Relaxed structures from a DFT study of an adlayer of CHC on Mo/Si-terminated tetragonal MoSi2(110)

They can include metastable forms and reference structures, such as a clean host or a free molecule. Learned potentials proposed many of the starting structures, and made any amorphous part.

A slab (C2HMo28Si56), relaxed in rev-vdW-DF2 with the first 42 atoms held:
87
Lattice="12.0174 0 0 -6.0044 10.4182 0 0 0 25" pbc="T T F"
Si 10.746 0.245 6
Mo 8.155 0.744 6
Si 5.564 1.243 6
Si 3.021 1.733 6
Mo 0.43 2.232 6
Si 9.857 2.732 6
Si 7.314 3.222 6
Mo 4.723 3.721 6
Si 2.132 4.22 6
Si -0.411 4.71 6
Mo -3.002 5.209 6
Si 6.424 5.708 6
Si 3.881 6.198 6
Mo 1.29 6.697 6
Si -1.301 7.197 6
Si -3.844 7.686 6
Mo 5.583 8.186 6
Si 2.992 8.685 6
Si 0.449 9.175 6
Mo -2.142 9.674 6
Si -4.733 10.173 6
Mo 0 0 8.274
Si 9.426 0.499 8.274
Si 6.884 0.989 8.274
Mo 4.293 1.488 8.274
Si 1.702 1.988 8.274
Si -0.841 2.477 8.274
Mo 8.585 2.977 8.274
Si 5.994 3.476 8.274
Si 3.451 3.966 8.274
Mo 0.86 4.465 8.274
Si -1.731 4.964 8.274
Si 7.744 5.454 8.274
Mo 5.153 5.953 8.274
Si 2.562 6.452 8.274
Si 0.019 6.942 8.274
Mo -2.572 7.441 8.274
Si 6.854 7.941 8.274
Si 4.312 8.431 8.274
Mo 1.721 8.93 8.274
Si -0.871 9.429 8.274
Si -3.413 9.919 8.274
Mo 8.158 0.742 10.517
Mo 0.432 2.243 10.502
Mo 4.723 3.723 10.52
Mo -3.001 5.208 10.515
Mo 1.285 6.694 10.522
Si -3.828 7.68 10.531
Si 2.975 8.685 10.531
Mo -2.143 9.673 10.523
Si 10.75 0.254 10.579
Si 5.568 1.241 10.565
Si 3.019 1.735 10.561
Si 9.858 2.732 10.56
Si 7.309 3.22 10.572
Si 2.135 4.215 10.576
Si -0.413 4.709 10.569
Si 6.435 5.695 10.563
Si 3.866 6.19 10.562
Si -1.298 7.195 10.575
Mo 5.581 8.175 10.57
Si 0.446 9.175 10.575
Si -4.734 10.183 10.579
Mo 4.297 1.492 12.705
Mo 8.588 2.977 12.709
Mo 0.851 4.446 12.718
Mo -2.586 7.442 12.717
Mo 1.733 8.922 12.716
Si 9.367 0.533 12.844
Si 6.905 0.985 12.832
Si 1.674 1.984 12.803
Si -0.822 2.458 12.797
Si 5.957 3.481 12.845
Si 3.493 3.95 12.849
Si -1.755 4.966 12.832
Si 7.795 5.426 12.84
Mo 5.155 5.968 12.765
Si 2.5 6.434 12.847
Si 6.963 7.961 12.804
Si 4.217 8.483 12.804
Si -0.893 9.429 12.846
Si -3.348 9.941 12.848
Mo 6.012 10.414 12.758
Si 0.045 6.934 12.852
C 5.424 7.373 14.132
C 5.698 8.742 14.298
H 5.797 9.216 15.288

A slab (C2HMo28Si56), relaxed in rev-vdW-DF2 with the first 42 atoms held:
87
Lattice="12.0174 0 0 -6.0044 10.4182 0 0 0 25" pbc="T T F"
Si 10.746 0.245 6
Mo 8.155 0.744 6
Si 5.564 1.243 6
Si 3.021 1.733 6
Mo 0.43 2.232 6
Si 9.857 2.732 6
Si 7.314 3.222 6
Mo 4.723 3.721 6
Si 2.132 4.22 6
Si -0.411 4.71 6
Mo -3.002 5.209 6
Si 6.424 5.708 6
Si 3.881 6.198 6
Mo 1.29 6.697 6
Si -1.301 7.197 6
Si -3.844 7.686 6
Mo 5.583 8.186 6
Si 2.992 8.685 6
Si 0.449 9.175 6
Mo -2.142 9.674 6
Si -4.733 10.173 6
Mo 0 0 8.274
Si 9.426 0.499 8.274
Si 6.884 0.989 8.274
Mo 4.293 1.488 8.274
Si 1.702 1.988 8.274
Si -0.841 2.477 8.274
Mo 8.585 2.977 8.274
Si 5.994 3.476 8.274
Si 3.451 3.966 8.274
Mo 0.86 4.465 8.274
Si -1.731 4.964 8.274
Si 7.744 5.454 8.274
Mo 5.153 5.953 8.274
Si 2.562 6.452 8.274
Si 0.019 6.942 8.274
Mo -2.572 7.441 8.274
Si 6.854 7.941 8.274
Si 4.312 8.431 8.274
Mo 1.721 8.93 8.274
Si -0.871 9.429 8.274
Si -3.413 9.919 8.274
Mo 8.158 0.757 10.505
Mo 0.435 2.232 10.527
Mo -3 5.208 10.519
Mo 1.293 6.696 10.542
Mo 5.582 8.193 10.521
Mo -2.144 9.66 10.505
Si 10.746 0.258 10.558
Si 5.574 1.234 10.555
Si 3.017 1.702 10.558
Si 9.857 2.734 10.562
Si 7.311 3.228 10.576
Mo 4.724 3.731 10.553
Si 2.124 4.226 10.554
Si -0.408 4.705 10.586
Si 6.441 5.718 10.568
Si 3.877 6.213 10.564
Si -1.299 7.191 10.575
Si -3.849 7.685 10.569
Si 2.995 8.71 10.565
Si 0.443 9.185 10.557
Si -4.733 10.162 10.563
Mo 4.323 1.419 12.706
Mo 8.593 2.99 12.717
Si 3.366 3.628 12.727
Mo -2.586 7.419 12.716
Mo 1.691 8.981 12.711
Mo 6.001 10.41 12.702
Si 9.402 0.509 12.813
Si 6.91 1.035 12.817
Si -0.826 2.504 12.815
Mo 0.923 4.43 12.766
Si -1.737 4.956 12.824
Si 7.73 5.458 12.843
Mo 5.085 5.962 12.763
Si 2.507 6.697 12.784
Si 6.798 7.912 12.845
Si -0.903 9.371 12.818
Si -3.389 9.888 12.819
Si 1.638 1.897 12.883
Si 5.982 3.455 12.858
Si 0.008 6.96 12.877
Si 4.337 8.478 12.866
C 3.023 5.197 13.757
C 4.243 5.092 14.472
H 4.405 4.505 15.383

A slab (C2HMo28Si56), relaxed in rev-vdW-DF2 with the first 42 atoms held:
87
Lattice="12.0174 0 0 -6.0044 10.4182 0 0 0 25" pbc="T T F"
Si 10.746 0.245 6
Mo 8.155 0.744 6
Si 5.564 1.243 6
Si 3.021 1.733 6
Mo 0.43 2.232 6
Si 9.857 2.732 6
Si 7.314 3.222 6
Mo 4.723 3.721 6
Si 2.132 4.22 6
Si -0.411 4.71 6
Mo -3.002 5.209 6
Si 6.424 5.708 6
Si 3.881 6.198 6
Mo 1.29 6.697 6
Si -1.301 7.197 6
Si -3.844 7.686 6
Mo 5.583 8.186 6
Si 2.992 8.685 6
Si 0.449 9.175 6
Mo -2.142 9.674 6
Si -4.733 10.173 6
Mo 0 0 8.274
Si 9.426 0.499 8.274
Si 6.884 0.989 8.274
Mo 4.293 1.488 8.274
Si 1.702 1.988 8.274
Si -0.841 2.477 8.274
Mo 8.585 2.977 8.274
Si 5.994 3.476 8.274
Si 3.451 3.966 8.274
Mo 0.86 4.465 8.274
Si -1.731 4.964 8.274
Si 7.744 5.454 8.274
Mo 5.153 5.953 8.274
Si 2.562 6.452 8.274
Si 0.019 6.942 8.274
Mo -2.572 7.441 8.274
Si 6.854 7.941 8.274
Si 4.312 8.431 8.274
Mo 1.721 8.93 8.274
Si -0.871 9.429 8.274
Si -3.413 9.919 8.274
Mo 8.157 0.745 10.523
Mo 0.432 2.239 10.518
Mo 4.721 3.707 10.502
Mo 9.011 5.213 10.511
Mo 1.293 6.702 10.516
Mo -2.139 9.676 10.524
Si 10.734 0.258 10.564
Si 5.568 1.242 10.564
Si 3.015 1.739 10.573
Si 9.865 2.738 10.569
Si 7.314 3.22 10.556
Si 2.135 4.224 10.554
Si -0.416 4.722 10.557
Si 6.42 5.697 10.576
Si 3.881 6.188 10.577
Si -1.302 7.197 10.569
Si -3.841 7.695 10.551
Mo 5.585 8.199 10.57
Si 2.991 8.693 10.553
Si 0.448 9.176 10.573
Si -4.715 10.181 10.566
Mo 4.298 1.485 12.708
Mo 8.591 2.979 12.706
Mo 0.857 4.498 12.696
Mo 5.136 5.862 12.728
Mo -2.59 7.45 12.71
Mo 1.736 8.935 12.715
Mo 0.021 0.104 12.837
Si 6.91 0.989 12.834
Si 1.686 2.034 12.843
Si -0.816 2.514 12.835
Si 5.989 3.448 12.79
Si 3.447 3.944 12.791
Si -1.746 4.98 12.807
Si 7.769 5.411 12.836
Si 2.533 6.428 12.838
Si 0.03 6.963 12.818
Si -0.892 9.431 12.84
Si 9.395 0.525 12.855
Si 6.902 7.823 12.867
Si 4.227 8.354 12.867
Si -3.374 9.935 12.856
C 5.67 8.649 14.073
C 5.929 9.837 14.752
H 6.053 10.089 15.807

A slab (C2HMo28Si56), relaxed in rev-vdW-DF2 with the first 42 atoms held:
87
Lattice="12.0174 0 0 -6.0044 10.4182 0 0 0 25" pbc="T T F"
Si 10.746 0.245 6
Mo 8.155 0.744 6
Si 5.564 1.243 6
Si 3.021 1.733 6
Mo 0.43 2.232 6
Si 9.857 2.732 6
Si 7.314 3.222 6
Mo 4.723 3.721 6
Si 2.132 4.22 6
Si -0.411 4.71 6
Mo -3.002 5.209 6
Si 6.424 5.708 6
Si 3.881 6.198 6
Mo 1.29 6.697 6
Si -1.301 7.197 6
Si -3.844 7.686 6
Mo 5.583 8.186 6
Si 2.992 8.685 6
Si 0.449 9.175 6
Mo -2.142 9.674 6
Si -4.733 10.173 6
Mo 0 0 8.274
Si 9.426 0.499 8.274
Si 6.884 0.989 8.274
Mo 4.293 1.488 8.274
Si 1.702 1.988 8.274
Si -0.841 2.477 8.274
Mo 8.585 2.977 8.274
Si 5.994 3.476 8.274
Si 3.451 3.966 8.274
Mo 0.86 4.465 8.274
Si -1.731 4.964 8.274
Si 7.744 5.454 8.274
Mo 5.153 5.953 8.274
Si 2.562 6.452 8.274
Si 0.019 6.942 8.274
Mo -2.572 7.441 8.274
Si 6.854 7.941 8.274
Si 4.312 8.431 8.274
Mo 1.721 8.93 8.274
Si -0.871 9.429 8.274
Si -3.413 9.919 8.274
Mo 8.148 0.74 10.525
Mo 0.427 2.224 10.504
Mo 4.727 3.726 10.507
Mo -2.997 5.219 10.535
Si -3.864 7.686 10.534
Mo 5.585 8.188 10.515
Mo -2.154 9.666 10.529
Si 10.744 0.247 10.561
Si 5.564 1.254 10.566
Si 3.016 1.74 10.554
Si 9.855 2.724 10.561
Si 7.314 3.23 10.565
Si 2.14 4.211 10.561
Si -0.408 4.697 10.567
Si 6.433 5.705 10.569
Si 3.887 6.199 10.573
Mo 1.296 6.708 10.558
Si -1.295 7.2 10.57
Si 3.001 8.687 10.564
Si 0.455 9.171 10.593
Si -4.736 10.173 10.571
Mo 4.266 1.506 12.709
Mo 8.589 2.974 12.707
Mo 0.884 4.421 12.714
Mo 5.181 5.957 12.713
Mo 5.993 10.41 12.714
Si 9.388 0.486 12.82
Si 1.671 1.954 12.807
Si -0.823 2.459 12.811
Si 5.969 3.482 12.819
Si 3.497 3.992 12.827
Mo -2.495 7.462 12.758
Si 6.853 7.934 12.835
Si 4.334 8.418 12.819
Mo 1.69 8.944 12.794
Si -0.891 9.618 12.781
Si -3.431 9.955 12.84
Si 6.922 1.021 12.859
Si -1.758 4.909 12.85
Si 7.801 5.472 12.867
Si 2.608 6.413 12.854
Si 0.063 6.723 12.864
C -1.046 8.005 14.027
C 0.343 8.073 14.339
H 0.701 7.789 15.342

A slab (C8H4Mo28Si56), relaxed in rev-vdW-DF2 with the first 42 atoms held:
96
Lattice="12.0174 0 0 -6.0044 10.4182 0 0 0 25" pbc="T T F"
Si 10.746 0.245 6
Mo 8.155 0.744 6
Si 5.564 1.243 6
Si 3.021 1.733 6
Mo 0.43 2.232 6
Si 9.857 2.732 6
Si 7.314 3.222 6
Mo 4.723 3.721 6
Si 2.132 4.22 6
Si -0.411 4.71 6
Mo -3.002 5.209 6
Si 6.424 5.708 6
Si 3.881 6.198 6
Mo 1.29 6.697 6
Si -1.301 7.197 6
Si -3.844 7.686 6
Mo 5.583 8.186 6
Si 2.992 8.685 6
Si 0.449 9.175 6
Mo -2.142 9.674 6
Si -4.733 10.173 6
Mo 0 0 8.274
Si 9.426 0.499 8.274
Si 6.884 0.989 8.274
Mo 4.293 1.488 8.274
Si 1.702 1.988 8.274
Si -0.841 2.477 8.274
Mo 8.585 2.977 8.274
Si 5.994 3.476 8.274
Si 3.451 3.966 8.274
Mo 0.86 4.465 8.274
Si -1.731 4.964 8.274
Si 7.744 5.454 8.274
Mo 5.153 5.953 8.274
Si 2.562 6.452 8.274
Si 0.019 6.942 8.274
Mo -2.572 7.441 8.274
Si 6.854 7.941 8.274
Si 4.312 8.431 8.274
Mo 1.721 8.93 8.274
Si -0.871 9.429 8.274
Si -3.413 9.919 8.274
Si 10.755 0.236 10.534
Si 5.566 1.251 10.509
Mo 0.431 2.23 10.522
Mo 4.733 3.733 10.535
Si -0.391 4.705 10.511
Mo -2.983 5.226 10.534
Si 6.419 5.719 10.504
Mo 1.278 6.712 10.52
Mo 5.577 8.171 10.538
Si 0.448 9.178 10.514
Si -4.748 10.179 10.537
Mo 8.165 0.721 10.55
Si 3.01 1.756 10.575
Si 9.86 2.735 10.578
Si 7.333 3.217 10.564
Si 2.146 4.222 10.572
Si 3.868 6.186 10.588
Si -1.297 7.191 10.577
Si -3.863 7.691 10.561
Si 3.005 8.674 10.572
Mo -2.154 9.668 10.591
Mo 0.864 4.474 12.686
Si 7.643 5.445 12.669
Mo 6.01 10.411 12.709
Si 9.549 0.56 12.84
Si 6.847 1.07 12.77
Mo 4.327 1.479 12.754
Mo 8.577 2.994 12.777
Si 5.981 3.447 12.777
Si -1.616 4.88 12.772
Mo 5.163 5.964 12.805
Si 2.471 6.471 12.797
Mo -2.604 7.375 12.831
Mo 1.693 8.97 12.764
Si -0.81 9.34 12.797
Si -3.546 9.869 12.84
Si 1.676 1.982 12.87
Si -0.752 2.459 12.854
Si 0.055 6.907 12.878
Si 6.761 7.943 12.895
Si 4.333 8.442 12.866
Si 3.366 3.85 13.106
C 4.04 0.116 14.135
C -2.815 5.895 14.133
C 1.997 10.354 14.15
C -2.315 9.206 14.34
C 8.344 1.268 14.377
C 9.196 4.536 14.391
C 4.087 4.831 14.453
C 4.812 5.798 14.934
H -2.436 8.727 15.317
H 8.482 1.684 15.386
H 9.458 4.11 15.371
H 5.019 6.27 15.89

A slab (C8H4Mo28Si56), relaxed in rev-vdW-DF2 with the first 42 atoms held:
96
Lattice="12.0174 0 0 -6.0044 10.4182 0 0 0 25" pbc="T T F"
Si 10.746 0.245 6
Mo 8.155 0.744 6
Si 5.564 1.243 6
Si 3.021 1.733 6
Mo 0.43 2.232 6
Si 9.857 2.732 6
Si 7.314 3.222 6
Mo 4.723 3.721 6
Si 2.132 4.22 6
Si -0.411 4.71 6
Mo -3.002 5.209 6
Si 6.424 5.708 6
Si 3.881 6.198 6
Mo 1.29 6.697 6
Si -1.301 7.197 6
Si -3.844 7.686 6
Mo 5.583 8.186 6
Si 2.992 8.685 6
Si 0.449 9.175 6
Mo -2.142 9.674 6
Si -4.733 10.173 6
Mo 0 0 8.274
Si 9.426 0.499 8.274
Si 6.884 0.989 8.274
Mo 4.293 1.488 8.274
Si 1.702 1.988 8.274
Si -0.841 2.477 8.274
Mo 8.585 2.977 8.274
Si 5.994 3.476 8.274
Si 3.451 3.966 8.274
Mo 0.86 4.465 8.274
Si -1.731 4.964 8.274
Si 7.744 5.454 8.274
Mo 5.153 5.953 8.274
Si 2.562 6.452 8.274
Si 0.019 6.942 8.274
Mo -2.572 7.441 8.274
Si 6.854 7.941 8.274
Si 4.312 8.431 8.274
Mo 1.721 8.93 8.274
Si -0.871 9.429 8.274
Si -3.413 9.919 8.274
Mo 8.161 0.743 10.519
Si 3.041 1.742 10.533
Si 9.863 2.724 10.507
Mo 4.728 3.735 10.518
Si -0.408 4.71 10.522
Si 6.416 5.694 10.519
Mo 1.28 6.689 10.532
Si -3.844 7.678 10.514
Si 2.981 8.676 10.53
Si 0.463 9.171 10.527
Mo -2.14 9.659 10.547
Si -4.763 10.176 10.526
Si 10.745 0.235 10.585
Si 5.567 1.242 10.574
Mo 0.443 2.256 10.555
Si 7.288 3.209 10.56
Si 2.153 4.223 10.578
Mo -3.003 5.21 10.585
Si 3.857 6.192 10.579
Si -1.288 7.2 10.591
Mo 5.569 8.15 10.557
Mo 4.27 1.472 12.718
Mo 8.613 2.972 12.729
Mo 1.725 8.93 12.699
Si -3.476 9.963 12.726
Mo -5.993 10.401 12.748
Si 6.927 1.015 12.85
Si 1.79 1.959 12.836
Si -0.929 2.396 12.781
Mo 0.83 4.433 12.766
Si -1.63 5.013 12.813
Si 7.645 5.443 12.818
Mo 5.171 5.966 12.768
Mo -2.607 7.465 12.822
Si 6.899 7.976 12.785
Si -0.715 9.485 12.829
Si 9.359 0.496 12.867
Si 5.931 3.438 12.864
Si 3.493 3.956 12.877
Si 2.527 6.439 12.871
Si 0.09 6.958 12.901
Si 4.205 8.513 12.852
C 8.855 4.318 14.149
C 0.573 3.046 14.158
C 5.384 7.349 14.166
C -2.257 8.883 14.152
C 0.364 1.683 14.365
C -2.945 5.67 14.35
C 5.565 8.714 14.383
C -1.813 10.163 14.378
H 4.442 0.2 15.344
H -2.878 6.17 15.321
H 0.314 1.234 15.368
H 5.595 9.172 15.381

A slab (C8H4Mo28Si56), relaxed in rev-vdW-DF2 with the first 42 atoms held:
96
Lattice="12.0174 0 0 -6.0044 10.4182 0 0 0 25" pbc="T T F"
Si 10.746 0.245 6
Mo 8.155 0.744 6
Si 5.564 1.243 6
Si 3.021 1.733 6
Mo 0.43 2.232 6
Si 9.857 2.732 6
Si 7.314 3.222 6
Mo 4.723 3.721 6
Si 2.132 4.22 6
Si -0.411 4.71 6
Mo -3.002 5.209 6
Si 6.424 5.708 6
Si 3.881 6.198 6
Mo 1.29 6.697 6
Si -1.301 7.197 6
Si -3.844 7.686 6
Mo 5.583 8.186 6
Si 2.992 8.685 6
Si 0.449 9.175 6
Mo -2.142 9.674 6
Si -4.733 10.173 6
Mo 0 0 8.274
Si 9.426 0.499 8.274
Si 6.884 0.989 8.274
Mo 4.293 1.488 8.274
Si 1.702 1.988 8.274
Si -0.841 2.477 8.274
Mo 8.585 2.977 8.274
Si 5.994 3.476 8.274
Si 3.451 3.966 8.274
Mo 0.86 4.465 8.274
Si -1.731 4.964 8.274
Si 7.744 5.454 8.274
Mo 5.153 5.953 8.274
Si 2.562 6.452 8.274
Si 0.019 6.942 8.274
Mo -2.572 7.441 8.274
Si 6.854 7.941 8.274
Si 4.312 8.431 8.274
Mo 1.721 8.93 8.274
Si -0.871 9.429 8.274
Si -3.413 9.919 8.274
Mo 8.152 0.744 10.521
Si 3.026 1.734 10.518
Si 9.848 2.734 10.532
Si 7.325 3.215 10.529
Si 2.133 4.222 10.511
Mo -3.001 5.207 10.517
Mo 1.294 6.684 10.53
Si -3.844 7.67 10.493
Mo 5.566 8.169 10.537
Si 2.976 8.686 10.524
Si 0.453 9.166 10.534
Si 10.745 0.243 10.593
Si 5.577 1.236 10.567
Mo 0.427 2.253 10.559
Mo 4.736 3.733 10.579
Si -0.424 4.713 10.579
Si 6.443 5.704 10.554
Si 3.873 6.209 10.58
Si -1.275 7.178 10.56
Mo -2.146 9.665 10.589
Si -4.76 10.173 10.553
Mo 8.58 2.982 12.698
Mo -2.58 7.425 12.727
Si 6.939 7.922 12.688
Mo 1.707 8.926 12.694
Mo 4.263 1.481 12.787
Si 1.736 1.93 12.763
Si 6.122 3.515 12.82
Si 3.386 4.071 12.794
Mo 0.883 4.407 12.768
Mo 5.177 6.015 12.814
Si 4.178 8.518 12.813
Si -0.747 9.431 12.846
Si -3.488 9.934 12.847
Mo -5.988 10.392 12.78
Si 9.339 0.511 12.862
Si 6.917 0.997 12.87
Si -0.986 2.429 12.851
Si -1.748 4.96 12.857
Si 7.814 5.442 12.87
Si 2.504 6.495 12.895
Si 0.05 6.904 12.867
C 4.55 2.885 14.128
C 5.385 7.471 14.142
C 0.548 3.045 14.167
C -2.287 8.742 14.157
C 4.896 4.204 14.336
C 0.111 1.744 14.403
C 5.355 8.826 14.415
C -1.964 10.076 14.362
H 4.164 0.161 15.325
H 5.035 4.696 15.302
H -0.13 1.354 15.402
H 5.112 9.258 15.396

A slab (C8H4Mo28Si56), relaxed in rev-vdW-DF2 with the first 42 atoms held:
96
Lattice="12.0174 0 0 -6.0044 10.4182 0 0 0 25" pbc="T T F"
Si 10.746 0.245 6
Mo 8.155 0.744 6
Si 5.564 1.243 6
Si 3.021 1.733 6
Mo 0.43 2.232 6
Si 9.857 2.732 6
Si 7.314 3.222 6
Mo 4.723 3.721 6
Si 2.132 4.22 6
Si -0.411 4.71 6
Mo -3.002 5.209 6
Si 6.424 5.708 6
Si 3.881 6.198 6
Mo 1.29 6.697 6
Si -1.301 7.197 6
Si -3.844 7.686 6
Mo 5.583 8.186 6
Si 2.992 8.685 6
Si 0.449 9.175 6
Mo -2.142 9.674 6
Si -4.733 10.173 6
Mo 0 0 8.274
Si 9.426 0.499 8.274
Si 6.884 0.989 8.274
Mo 4.293 1.488 8.274
Si 1.702 1.988 8.274
Si -0.841 2.477 8.274
Mo 8.585 2.977 8.274
Si 5.994 3.476 8.274
Si 3.451 3.966 8.274
Mo 0.86 4.465 8.274
Si -1.731 4.964 8.274
Si 7.744 5.454 8.274
Mo 5.153 5.953 8.274
Si 2.562 6.452 8.274
Si 0.019 6.942 8.274
Mo -2.572 7.441 8.274
Si 6.854 7.941 8.274
Si 4.312 8.431 8.274
Mo 1.721 8.93 8.274
Si -0.871 9.429 8.274
Si -3.413 9.919 8.274
Mo 8.16 0.754 10.524
Si 3.017 1.723 10.509
Si 9.855 2.726 10.524
Si 7.312 3.205 10.527
Si 2.131 4.219 10.529
Si -0.408 4.713 10.528
Si 6.418 5.706 10.516
Mo 1.289 6.679 10.534
Si -3.822 7.682 10.52
Mo 5.574 8.162 10.543
Si 2.976 8.681 10.52
Mo -2.144 9.684 10.512
Si 10.745 0.235 10.58
Si 5.579 1.218 10.561
Mo 0.432 2.259 10.552
Mo 4.722 3.718 10.592
Mo 9.01 5.183 10.563
Si 3.867 6.205 10.585
Si -1.294 7.205 10.576
Si 0.438 9.172 10.562
Si -4.737 10.17 10.582
Mo 4.27 1.482 12.736
Mo -2.584 7.424 12.712
Si 6.959 8.029 12.737
Mo 1.731 8.926 12.685
Si 1.753 1.86 12.79
Si -0.939 2.401 12.799
Mo 8.587 2.996 12.769
Si 6.078 3.444 12.826
Si 3.379 4.043 12.821
Mo 0.854 4.418 12.774
Si -1.613 5.037 12.825
Si 7.702 5.525 12.797
Mo 5.19 5.971 12.819
Si 4.198 8.524 12.81
Mo 6.01 10.411 12.756
Si 9.341 0.501 12.881
Si 6.897 0.932 12.863
Si 2.502 6.49 12.898
Si 0.071 6.986 12.879
Si -0.889 9.409 12.857
Si -3.332 9.873 12.892
C 5.431 7.427 14.125
C 4.541 2.821 14.162
C 0.581 3.027 14.162
C 8.884 4.366 14.177
C 0.301 1.684 14.377
C 4.829 4.16 14.359
C -2.853 5.705 14.374
C 5.539 8.786 14.363
H 4.948 4.663 15.323
H -2.741 6.201 15.348
H 0.19 1.25 15.382
H 5.484 9.229 15.369

A slab (C14H7Mo28Si56), relaxed in rev-vdW-DF2 with the first 42 atoms held:
105
Lattice="12.0174 0 0 -6.0044 10.4182 0 0 0 25" pbc="T T F"
Si 10.746 0.245 6
Mo 8.155 0.744 6
Si 5.564 1.243 6
Si 3.021 1.733 6
Mo 0.43 2.232 6
Si 9.857 2.732 6
Si 7.314 3.222 6
Mo 4.723 3.721 6
Si 2.132 4.22 6
Si -0.411 4.71 6
Mo -3.002 5.209 6
Si 6.424 5.708 6
Si 3.881 6.198 6
Mo 1.29 6.697 6
Si -1.301 7.197 6
Si -3.844 7.686 6
Mo 5.583 8.186 6
Si 2.992 8.685 6
Si 0.449 9.175 6
Mo -2.142 9.674 6
Si -4.733 10.173 6
Mo 0 0 8.274
Si 9.426 0.499 8.274
Si 6.884 0.989 8.274
Mo 4.293 1.488 8.274
Si 1.702 1.988 8.274
Si -0.841 2.477 8.274
Mo 8.585 2.977 8.274
Si 5.994 3.476 8.274
Si 3.451 3.966 8.274
Mo 0.86 4.465 8.274
Si -1.731 4.964 8.274
Si 7.744 5.454 8.274
Mo 5.153 5.953 8.274
Si 2.562 6.452 8.274
Si 0.019 6.942 8.274
Mo -2.572 7.441 8.274
Si 6.854 7.941 8.274
Si 4.312 8.431 8.274
Mo 1.721 8.93 8.274
Si -0.871 9.429 8.274
Si -3.413 9.919 8.274
Mo 8.175 0.743 10.526
Si 3.028 1.701 10.511
Mo 0.412 2.23 10.517
Si 9.844 2.739 10.521
Mo -2.977 5.211 10.474
Si 3.9 6.192 10.509
Mo 1.293 6.729 10.531
Si -1.294 7.204 10.526
Mo 5.585 8.202 10.53
Si 3.004 8.699 10.516
Mo -2.139 9.657 10.505
Si 10.761 0.246 10.578
Si 5.592 1.232 10.568
Si 7.313 3.248 10.602
Mo 4.704 3.698 10.562
Si 2.133 4.234 10.586
Si -0.415 4.714 10.561
Si 6.45 5.665 10.634
Si -3.821 7.676 10.553
Si 0.451 9.198 10.558
Si -4.72 10.167 10.597
Si 1.765 2.01 12.629
Mo 4.255 1.412 12.717
Si -1.888 4.983 12.722
Mo 5.115 6.013 12.738
Si 2.603 6.339 12.708
Si 6.911 7.716 12.702
Si -0.898 9.371 12.739
Si 9.418 0.499 12.78
Si -0.961 2.576 12.786
Mo 8.581 2.995 12.776
Si 5.958 3.248 12.799
Mo 0.85 4.484 12.763
Si -0.082 6.88 12.804
Mo -2.558 7.476 12.807
Si 4.241 8.43 12.815
Mo 1.751 8.888 12.759
Mo 0.038 0.075 12.914
Si 6.791 0.831 13.147
Si 3.391 3.857 13.103
Si -3.417 9.836 13.261
Si 7.448 5.037 13.834
C 0.28 1.647 14.136
C 1.45 7.504 14.138
C 5.789 8.955 14.129
C 5.746 4.463 14.263
C 5.42 7.658 14.347
C 0.235 3.004 14.376
C 1.119 6.181 14.369
C 7.592 1.722 14.528
C 4.373 4.728 14.473
C 3.32 0.381 14.64
C -3.542 6.37 14.575
C 4.055 1.372 14.973
C 8.321 2.65 15.024
C -2.812 7.34 15.002
H -0.126 3.419 15.332
H 3.949 5.289 15.316
H 5.255 7.196 15.33
H 0.979 5.755 15.373
H 4.437 1.962 15.797
H -2.492 7.851 15.905
H 8.688 3.052 15.962

A slab (C14H7Mo28Si56), relaxed in rev-vdW-DF2 with the first 42 atoms held:
105
Lattice="12.0174 0 0 -6.0044 10.4182 0 0 0 25" pbc="T T F"
Si 10.746 0.245 6
Mo 8.155 0.744 6
Si 5.564 1.243 6
Si 3.021 1.733 6
Mo 0.43 2.232 6
Si 9.857 2.732 6
Si 7.314 3.222 6
Mo 4.723 3.721 6
Si 2.132 4.22 6
Si -0.411 4.71 6
Mo -3.002 5.209 6
Si 6.424 5.708 6
Si 3.881 6.198 6
Mo 1.29 6.697 6
Si -1.301 7.197 6
Si -3.844 7.686 6
Mo 5.583 8.186 6
Si 2.992 8.685 6
Si 0.449 9.175 6
Mo -2.142 9.674 6
Si -4.733 10.173 6
Mo 0 0 8.274
Si 9.426 0.499 8.274
Si 6.884 0.989 8.274
Mo 4.293 1.488 8.274
Si 1.702 1.988 8.274
Si -0.841 2.477 8.274
Mo 8.585 2.977 8.274
Si 5.994 3.476 8.274
Si 3.451 3.966 8.274
Mo 0.86 4.465 8.274
Si -1.731 4.964 8.274
Si 7.744 5.454 8.274
Mo 5.153 5.953 8.274
Si 2.562 6.452 8.274
Si 0.019 6.942 8.274
Mo -2.572 7.441 8.274
Si 6.854 7.941 8.274
Si 4.312 8.431 8.274
Mo 1.721 8.93 8.274
Si -0.871 9.429 8.274
Si -3.413 9.919 8.274
Mo 8.159 0.755 10.529
Si 5.585 1.23 10.535
Si 3.059 1.705 10.484
Mo 0.428 2.249 10.499
Si 9.801 2.745 10.477
Si -0.424 4.718 10.54
Mo -2.97 5.213 10.492
Si 3.906 6.192 10.532
Si -1.294 7.205 10.543
Si -3.816 7.686 10.544
Si 3.002 8.719 10.522
Si 0.443 9.179 10.537
Mo -2.136 9.656 10.489
Si 10.739 0.263 10.57
Si 7.296 3.272 10.622
Mo 4.707 3.699 10.576
Si 2.154 4.225 10.564
Si 6.436 5.673 10.64
Mo 1.288 6.689 10.586
Mo 5.586 8.22 10.576
Si -4.716 10.164 10.605
Si 1.832 1.95 12.56
Si -0.982 2.506 12.566
Mo 4.26 1.397 12.722
Si 2.593 6.332 12.741
Si 6.971 7.572 12.718
Si -0.9 9.378 12.728
Mo 0.016 0.171 12.84
Si 6.827 0.874 12.752
Mo 8.582 3.005 12.803
Si -1.851 4.969 12.754
Mo 5.103 6.01 12.763
Si -0.107 6.85 12.84
Mo -2.541 7.475 12.794
Si 4.235 8.395 12.813
Mo 1.747 8.91 12.753
Si 5.987 3.192 12.888
Mo 0.83 4.356 12.896
Si 9.4 0.442 13.119
Si 3.432 3.855 13.125
Si -3.47 9.821 13.26
C 0.409 2.268 13.935
Si 7.472 5.021 13.864
C 1.441 7.548 14.118
C 5.808 9.108 14.076
C 5.776 4.444 14.31
C 5.568 7.779 14.322
C 1.114 6.221 14.366
C 9.071 1.534 14.547
C 4.401 4.723 14.512
C 3.289 0.378 14.62
C -3.525 6.357 14.606
C 0.711 3.264 14.766
C 4.006 1.381 14.965
C 8.71 2.665 15.031
C -2.729 7.276 15.015
H 5.482 7.333 15.321
H 3.98 5.281 15.358
H 0.979 5.819 15.376
H 4.335 1.981 15.805
H 0.882 3.402 15.836
H -2.324 7.739 15.909
H 8.56 3.172 15.978
